Relaxed surfaces of LaY2In3O9 (Pnma)

Miller indices refer to the conventional cell with roughly a = 5.8 Å, b = 24.3 Å, c = 5.6 Å. A slab's termination, or an adsorbate's site, needn't be the most stable one. Unless it was free, the lattice is the bulk crystal's, which may come from another functional.

A (100) slab (24 In, 8 La, 72 O and 16 Y atoms), relaxed in r2SCAN:
120
Lattice="5.5602 0 0 0 24.5006 0 0 0 26.6916" pbc="T T F"
O 3.636 16.335 8.048
O 3.636 20.416 8.048
O 3.579 0.129 8.206
O 3.629 3.751 8.151
O 3.629 8.5 8.151
O 3.579 12.121 8.206
O 0.773 1.987 8.54
O 0.773 10.263 8.54
O 0.595 18.375 8.549
La 2.875 6.125 8.586
Y 2.957 14.218 8.838
Y 2.957 22.533 8.838
O 5.143 6.125 8.932
In 5.495 3.882 9.004
In 5.495 8.368 9.004
In 5.5 16.376 8.966
La 2.87 18.375 8.989
In 5.5 20.374 8.966
In 5.486 0.158 9.108
In 5.486 12.092 9.108
Y 2.836 1.978 9.196
Y 2.836 10.273 9.196
O 5.054 14.236 9.292
O 5.054 22.515 9.292
O 1.667 4.607 10.007
O 1.667 7.644 10.007
O 1.688 15.733 10.025
O 1.688 21.018 10.025
O 1.644 12.875 10.153
O 1.644 23.876 10.153
O 4.486 0.782 10.85
O 4.486 11.468 10.85
O 4.639 16.742 10.836
O 4.639 20.009 10.836
O 4.61 3.648 10.924
O 4.61 8.602 10.924
O 1.943 2.037 11.446
O 1.943 10.213 11.446
O 2.2 18.375 11.424
La 0.126 6.125 11.453
Y 0.201 14.361 11.501
Y 0.201 22.389 11.501
In 2.736 4.009 11.827
In 2.736 8.241 11.827
In 2.823 16.332 11.805
In 2.823 20.419 11.805
In 2.771 0.069 11.907
In 2.771 12.181 11.907
O 3.338 6.125 12.001
O 3.577 14.246 12.122
O 3.577 22.505 12.122
La 5.522 18.375 12.298
Y 5.435 2.149 12.361
Y 5.435 10.101 12.361
O 1.057 4.542 13.03
O 1.057 7.708 13.03
O 1.101 12.945 13.032
O 1.104 15.804 12.991
O 1.104 20.947 12.991
O 1.101 23.805 13.032
O 3.881 0.695 13.66
O 3.884 3.553 13.701
O 3.884 8.697 13.701
O 3.881 11.555 13.66
O 3.837 16.792 13.661
O 3.837 19.959 13.661
Y 2.655 14.399 14.33
Y 2.655 22.352 14.33
La 2.741 6.125 14.394
O 0.797 1.995 14.57
O 0.797 10.255 14.57
O 0.558 18.375 14.691
In 5.551 12.32 14.785
In 5.551 24.431 14.785
In 0.043 4.081 14.887
In 0.043 8.169 14.887
In 5.517 16.259 14.864
In 5.517 20.492 14.864
Y 2.981 2.111 15.19
Y 2.981 10.139 15.19
O 4.723 14.288 15.245
La 2.907 18.375 15.239
O 4.723 22.463 15.245
O 4.98 6.125 15.268
O 1.706 13.032 15.842
O 1.83 15.898 15.767
O 1.83 20.853 15.767
O 1.706 23.719 15.842
O 1.859 4.491 15.856
O 1.859 7.759 15.856
O 4.425 0.624 16.539
O 4.425 11.626 16.539
O 4.468 3.482 16.667
O 4.468 8.768 16.667
O 4.447 16.857 16.684
O 4.447 19.894 16.684
O 2.274 1.986 17.399
O 2.274 10.265 17.399
Y 0.056 14.228 17.496
Y 0.056 22.523 17.496
In 2.706 12.409 17.584
In 2.706 24.342 17.584
In 2.72 4.126 17.726
La 0.09 6.125 17.702
In 2.72 8.124 17.726
In 2.714 16.132 17.687
In 2.714 20.619 17.687
O 2.363 18.375 17.759
Y 0.177 1.967 17.854
Y 0.177 10.283 17.854
O 3.375 6.125 18.142
La 0.095 18.375 18.106
O 3.553 14.237 18.151
O 3.553 22.514 18.151
O 0.799 12.379 18.486
O 0.849 16.001 18.541
O 0.849 20.75 18.541
O 0.799 24.371 18.486
O 0.856 4.085 18.644
O 0.856 8.166 18.644

A (100) slab with OH added as an adsorbate (1 H, 24 In, 8 La, 73 O and 16 Y atoms, net moment 1 μB), relaxed in r2SCAN with the first 84 atoms held:
122
Lattice="5.5602 0 0 0 24.5006 0 0 0 26.6916" pbc="T T F"
O 3.636 16.335 6.798
O 3.636 20.416 6.798
O 3.629 3.751 6.901
O 3.629 8.5 6.901
O 3.579 0.129 6.956
O 3.579 12.121 6.956
O 0.773 1.987 7.29
La 2.875 6.125 7.336
O 0.773 10.263 7.29
O 0.595 18.375 7.299
Y 2.957 14.218 7.588
Y 2.957 22.533 7.588
O 5.143 6.125 7.682
In 5.5 16.376 7.716
La 2.87 18.375 7.739
In 5.5 20.374 7.716
In 5.495 3.882 7.754
In 5.495 8.368 7.754
In 5.486 0.158 7.858
Y 2.836 1.978 7.946
Y 2.836 10.273 7.946
In 5.486 12.092 7.858
O 5.054 14.236 8.042
O 5.054 22.515 8.042
O 1.667 4.607 8.757
O 1.667 7.644 8.757
O 1.688 15.733 8.775
O 1.688 21.018 8.775
O 1.644 12.875 8.903
O 1.644 23.876 8.903
O 4.486 0.782 9.6
O 4.486 11.468 9.6
O 4.639 16.742 9.586
O 4.639 20.009 9.586
O 4.61 3.648 9.674
O 4.61 8.602 9.674
O 1.943 2.037 10.196
La 0.126 6.125 10.203
O 1.943 10.213 10.196
O 2.2 18.375 10.174
Y 0.201 14.361 10.251
Y 0.201 22.389 10.251
In 2.736 4.009 10.577
In 2.736 8.241 10.577
In 2.823 16.332 10.555
In 2.823 20.419 10.555
In 2.771 0.069 10.657
In 2.771 12.181 10.657
O 3.338 6.125 10.751
O 3.577 14.246 10.872
O 3.577 22.505 10.872
La 5.522 18.375 11.048
Y 5.435 2.149 11.111
Y 5.435 10.101 11.111
O 1.104 15.804 11.741
O 1.104 20.947 11.741
O 1.057 4.542 11.78
O 1.057 7.708 11.78
O 1.101 12.945 11.782
O 1.101 23.805 11.782
O 3.881 0.695 12.41
O 3.881 11.555 12.41
O 3.837 16.792 12.411
O 3.837 19.959 12.411
O 3.884 3.553 12.451
O 3.884 8.697 12.451
La 2.741 6.125 13.144
Y 2.655 14.399 13.08
Y 2.655 22.352 13.08
O 0.797 1.995 13.32
O 0.797 10.255 13.32
O 0.558 18.375 13.441
In 5.551 12.32 13.535
In 5.551 24.431 13.535
In 0.043 4.081 13.637
In 0.043 8.169 13.637
In 5.517 16.259 13.614
In 5.517 20.492 13.614
Y 2.981 2.111 13.94
Y 2.981 10.139 13.94
O 4.98 6.125 14.018
O 4.723 14.288 13.995
La 2.907 18.375 13.989
O 4.723 22.463 13.995
O 1.842 15.931 14.496
O 1.816 20.879 14.535
O 1.862 4.487 14.623
O 1.667 13.07 14.604
O 1.726 23.745 14.576
O 1.776 7.611 14.806
O 4.442 0.639 15.282
O 4.48 8.826 15.308
O 4.359 11.653 15.296
O 4.514 3.51 15.435
O 4.438 16.852 15.433
O 4.452 19.901 15.439
O 2.109 10.246 16.056
O 2.312 1.988 16.151
Y 0.074 22.499 16.242
La 0.147 6.002 16.349
In 2.628 12.371 16.347
Y 0.003 14.236 16.25
In 2.731 24.334 16.325
In 2.694 16.119 16.429
In 2.72 20.609 16.446
In 2.77 4.133 16.496
O 2.362 18.375 16.507
Y 0.215 1.948 16.603
In 2.907 8.227 16.599
Y 0.013 10.35 16.688
O 3.453 6.12 16.901
O 3.499 14.221 16.891
La 0.092 18.359 16.859
O 3.571 22.509 16.898
O 0.822 24.362 17.224
O 0.912 8.128 17.344
O 0.745 12.423 17.263
O 0.824 16.018 17.282
O 0.861 20.749 17.308
O 0.906 4.05 17.412
O 3.999 9.392 18.08
H 4.146 8.995 18.941

A (100) slab with OH added as an adsorbate (1 H, 24 In, 8 La, 73 O and 16 Y atoms, net moment 1 μB), relaxed in r2SCAN with the first 84 atoms held:
122
Lattice="5.5602 0 0 0 24.5006 0 0 0 26.6916" pbc="T T F"
O 3.636 16.335 6.798
O 3.636 20.416 6.798
O 3.629 3.751 6.901
O 3.629 8.5 6.901
O 3.579 0.129 6.956
O 3.579 12.121 6.956
O 0.773 1.987 7.29
La 2.875 6.125 7.336
O 0.773 10.263 7.29
O 0.595 18.375 7.299
Y 2.957 14.218 7.588
Y 2.957 22.533 7.588
O 5.143 6.125 7.682
In 5.5 16.376 7.716
La 2.87 18.375 7.739
In 5.5 20.374 7.716
In 5.495 3.882 7.754
In 5.495 8.368 7.754
In 5.486 0.158 7.858
Y 2.836 1.978 7.946
Y 2.836 10.273 7.946
In 5.486 12.092 7.858
O 5.054 14.236 8.042
O 5.054 22.515 8.042
O 1.667 4.607 8.757
O 1.667 7.644 8.757
O 1.688 15.733 8.775
O 1.688 21.018 8.775
O 1.644 12.875 8.903
O 1.644 23.876 8.903
O 4.486 0.782 9.6
O 4.486 11.468 9.6
O 4.639 16.742 9.586
O 4.639 20.009 9.586
O 4.61 3.648 9.674
O 4.61 8.602 9.674
O 1.943 2.037 10.196
La 0.126 6.125 10.203
O 1.943 10.213 10.196
O 2.2 18.375 10.174
Y 0.201 14.361 10.251
Y 0.201 22.389 10.251
In 2.736 4.009 10.577
In 2.736 8.241 10.577
In 2.823 16.332 10.555
In 2.823 20.419 10.555
In 2.771 0.069 10.657
In 2.771 12.181 10.657
O 3.338 6.125 10.751
O 3.577 14.246 10.872
O 3.577 22.505 10.872
La 5.522 18.375 11.048
Y 5.435 2.149 11.111
Y 5.435 10.101 11.111
O 1.104 15.804 11.741
O 1.104 20.947 11.741
O 1.057 4.542 11.78
O 1.057 7.708 11.78
O 1.101 12.945 11.782
O 1.101 23.805 11.782
O 3.881 0.695 12.41
O 3.881 11.555 12.41
O 3.837 16.792 12.411
O 3.837 19.959 12.411
O 3.884 3.553 12.451
O 3.884 8.697 12.451
La 2.741 6.125 13.144
Y 2.655 14.399 13.08
Y 2.655 22.352 13.08
O 0.797 1.995 13.32
O 0.797 10.255 13.32
O 0.558 18.375 13.441
In 5.551 12.32 13.535
In 5.551 24.431 13.535
In 0.043 4.081 13.637
In 0.043 8.169 13.637
In 5.517 16.259 13.614
In 5.517 20.492 13.614
Y 2.981 2.111 13.94
Y 2.981 10.139 13.94
O 4.98 6.125 14.018
O 4.723 14.288 13.995
La 2.907 18.375 13.989
O 4.723 22.463 13.995
O 1.808 20.889 14.514
O 1.846 4.52 14.622
O 1.878 7.787 14.595
O 1.751 12.953 14.567
O 1.718 23.753 14.577
O 1.759 15.784 14.7
O 4.421 0.632 15.289
O 4.499 11.673 15.325
O 4.469 3.494 15.417
O 4.491 8.785 15.413
O 4.482 16.923 15.357
O 4.414 19.944 15.437
Y 0.108 14.096 16.123
O 2.273 2 16.15
O 2.327 10.27 16.156
Y 0.02 22.547 16.246
In 2.692 24.35 16.337
La 0.106 6.114 16.45
In 2.765 12.416 16.353
O 2.252 18.403 16.382
In 2.665 20.626 16.433
In 2.724 4.126 16.48
In 2.748 8.119 16.47
Y 0.172 1.971 16.605
Y 0.228 10.267 16.608
In 2.946 16.247 16.636
O 3.391 6.126 16.892
O 3.644 14.225 16.894
La 0.006 18.483 16.909
O 3.524 22.524 16.902
O 0.922 15.92 17.173
O 0.784 24.396 17.236
O 0.868 12.364 17.256
O 0.821 20.818 17.312
O 0.86 4.095 17.402
O 0.882 8.169 17.388
O 4.016 17.105 18.302
H 4.329 16.419 18.898

A (100) slab (24 In, 8 La, 72 O and 16 Y atoms), relaxed in HSE06+D4 with the first 84 atoms held:
120
Lattice="5.5602 0 0 0 24.5006 0 0 0 26.6916" pbc="T T F"
O 3.636 16.335 6.798
O 3.636 20.416 6.798
O 3.629 3.751 6.901
O 3.629 8.5 6.901
O 3.579 0.129 6.956
O 3.579 12.121 6.956
O 0.773 1.987 7.29
La 2.875 6.125 7.336
O 0.773 10.263 7.29
O 0.595 18.375 7.299
Y 2.957 14.218 7.588
Y 2.957 22.533 7.588
O 5.143 6.125 7.682
In 5.5 16.376 7.716
La 2.87 18.375 7.739
In 5.5 20.374 7.716
In 5.495 3.882 7.754
In 5.495 8.368 7.754
In 5.486 0.158 7.858
Y 2.836 1.978 7.946
Y 2.836 10.273 7.946
In 5.486 12.092 7.858
O 5.054 14.236 8.042
O 5.054 22.515 8.042
O 1.667 4.607 8.757
O 1.667 7.644 8.757
O 1.688 15.733 8.775
O 1.688 21.018 8.775
O 1.644 12.875 8.903
O 1.644 23.876 8.903
O 4.486 0.782 9.6
O 4.486 11.468 9.6
O 4.639 16.742 9.586
O 4.639 20.009 9.586
O 4.61 3.648 9.674
O 4.61 8.602 9.674
O 1.943 2.037 10.196
La 0.126 6.125 10.203
O 1.943 10.213 10.196
O 2.2 18.375 10.174
Y 0.201 14.361 10.251
Y 0.201 22.389 10.251
In 2.736 4.009 10.577
In 2.736 8.241 10.577
In 2.823 16.332 10.555
In 2.823 20.419 10.555
In 2.771 0.069 10.657
In 2.771 12.181 10.657
O 3.338 6.125 10.751
O 3.577 14.246 10.872
O 3.577 22.505 10.872
La 5.522 18.375 11.048
Y 5.435 2.149 11.111
Y 5.435 10.101 11.111
O 1.104 15.804 11.741
O 1.104 20.947 11.741
O 1.057 4.542 11.78
O 1.057 7.708 11.78
O 1.101 12.945 11.782
O 1.101 23.805 11.782
O 3.881 0.695 12.41
O 3.881 11.555 12.41
O 3.837 16.792 12.411
O 3.837 19.959 12.411
O 3.884 3.553 12.451
O 3.884 8.697 12.451
La 2.741 6.125 13.144
Y 2.655 14.399 13.08
Y 2.655 22.352 13.08
O 0.797 1.995 13.32
O 0.797 10.255 13.32
O 0.558 18.375 13.441
In 5.551 12.32 13.535
In 5.551 24.431 13.535
In 0.043 4.081 13.637
In 0.043 8.169 13.637
In 5.517 16.259 13.614
In 5.517 20.492 13.614
Y 2.981 2.111 13.94
Y 2.981 10.139 13.94
O 4.98 6.125 14.018
O 4.723 14.288 13.995
La 2.907 18.375 13.989
O 4.723 22.463 13.995
O 1.835 15.905 14.479
O 1.835 20.846 14.479
O 1.851 4.51 14.586
O 1.851 7.741 14.586
O 1.692 13.047 14.58
O 1.692 23.704 14.58
O 4.414 0.627 15.274
O 4.414 11.623 15.274
O 4.454 3.477 15.398
O 4.454 8.773 15.398
O 4.429 16.867 15.417
O 4.429 19.884 15.417
O 2.265 1.989 16.111
O 2.265 10.261 16.111
Y 0.039 14.206 16.23
Y 0.039 22.545 16.23
In 2.692 12.406 16.3
In 2.692 24.345 16.3
In 2.71 4.136 16.438
La 0.08 6.125 16.418
In 2.71 8.115 16.438
In 2.702 16.114 16.388
O 2.331 18.375 16.448
In 2.702 20.637 16.388
Y 0.179 1.974 16.554
Y 0.179 10.276 16.554
La 0.101 18.375 16.789
O 3.381 6.125 16.852
O 3.54 14.227 16.863
O 3.54 22.524 16.863
O 0.796 12.362 17.2
O 0.846 15.981 17.233
O 0.846 20.77 17.233
O 0.796 24.389 17.2
O 0.854 4.09 17.346
O 0.854 8.16 17.346

A (100) slab with OH added as an adsorbate (1 H, 24 In, 8 La, 73 O and 16 Y atoms, net moment 1 μB), relaxed in HSE06+D4 with the first 84 atoms held:
122
Lattice="5.5602 0 0 0 24.5006 0 0 0 26.6916" pbc="T T F"
O 3.636 16.335 6.798
O 3.636 20.416 6.798
O 3.629 3.751 6.901
O 3.629 8.5 6.901
O 3.579 0.129 6.956
O 3.579 12.121 6.956
O 0.773 1.987 7.29
La 2.875 6.125 7.336
O 0.773 10.263 7.29
O 0.595 18.375 7.299
Y 2.957 14.218 7.588
Y 2.957 22.533 7.588
O 5.143 6.125 7.682
In 5.5 16.376 7.716
La 2.87 18.375 7.739
In 5.5 20.374 7.716
In 5.495 3.882 7.754
In 5.495 8.368 7.754
In 5.486 0.158 7.858
Y 2.836 1.978 7.946
Y 2.836 10.273 7.946
In 5.486 12.092 7.858
O 5.054 14.236 8.042
O 5.054 22.515 8.042
O 1.667 4.607 8.757
O 1.667 7.644 8.757
O 1.688 15.733 8.775
O 1.688 21.018 8.775
O 1.644 12.875 8.903
O 1.644 23.876 8.903
O 4.486 0.782 9.6
O 4.486 11.468 9.6
O 4.639 16.742 9.586
O 4.639 20.009 9.586
O 4.61 3.648 9.674
O 4.61 8.602 9.674
O 1.943 2.037 10.196
La 0.126 6.125 10.203
O 1.943 10.213 10.196
O 2.2 18.375 10.174
Y 0.201 14.361 10.251
Y 0.201 22.389 10.251
In 2.736 4.009 10.577
In 2.736 8.241 10.577
In 2.823 16.332 10.555
In 2.823 20.419 10.555
In 2.771 0.069 10.657
In 2.771 12.181 10.657
O 3.338 6.125 10.751
O 3.577 14.246 10.872
O 3.577 22.505 10.872
La 5.522 18.375 11.048
Y 5.435 2.149 11.111
Y 5.435 10.101 11.111
O 1.104 15.804 11.741
O 1.104 20.947 11.741
O 1.057 4.542 11.78
O 1.057 7.708 11.78
O 1.101 12.945 11.782
O 1.101 23.805 11.782
O 3.881 0.695 12.41
O 3.881 11.555 12.41
O 3.837 16.792 12.411
O 3.837 19.959 12.411
O 3.884 3.553 12.451
O 3.884 8.697 12.451
La 2.741 6.125 13.144
Y 2.655 14.399 13.08
Y 2.655 22.352 13.08
O 0.797 1.995 13.32
O 0.797 10.255 13.32
O 0.558 18.375 13.441
In 5.551 12.32 13.535
In 5.551 24.431 13.535
In 0.043 4.081 13.637
In 0.043 8.169 13.637
In 5.517 16.259 13.614
In 5.517 20.492 13.614
Y 2.981 2.111 13.94
Y 2.981 10.139 13.94
O 4.98 6.125 14.018
O 4.723 14.288 13.995
La 2.907 18.375 13.989
O 4.723 22.463 13.995
O 1.845 15.936 14.461
O 1.819 20.878 14.503
O 1.855 4.498 14.607
O 1.658 13.083 14.588
O 1.716 23.734 14.562
O 1.755 7.583 14.811
O 4.434 0.646 15.265
O 4.477 8.835 15.283
O 4.347 11.654 15.276
O 4.512 3.514 15.424
O 4.421 16.863 15.414
O 4.437 19.893 15.421
O 2.099 10.239 16.022
O 2.311 1.989 16.112
Y 5.547 14.222 16.233
Y 0.064 22.512 16.224
La 0.141 5.971 16.311
In 2.614 12.37 16.311
In 2.725 24.333 16.289
In 2.684 16.103 16.381
O 2.336 18.378 16.447
In 2.712 20.624 16.401
In 2.768 4.139 16.463
Y 0.226 1.947 16.552
In 2.915 8.222 16.557
Y 0.011 10.368 16.629
La 0.101 18.358 16.793
O 3.466 6.115 16.866
O 3.488 14.214 16.853
O 3.566 22.517 16.859
O 0.739 12.417 17.221
O 0.822 16.008 17.224
O 0.824 24.374 17.184
O 0.915 8.088 17.325
O 0.862 20.766 17.256
O 0.914 4.041 17.37
O 4.003 9.391 18.023
H 4.149 9.009 18.888
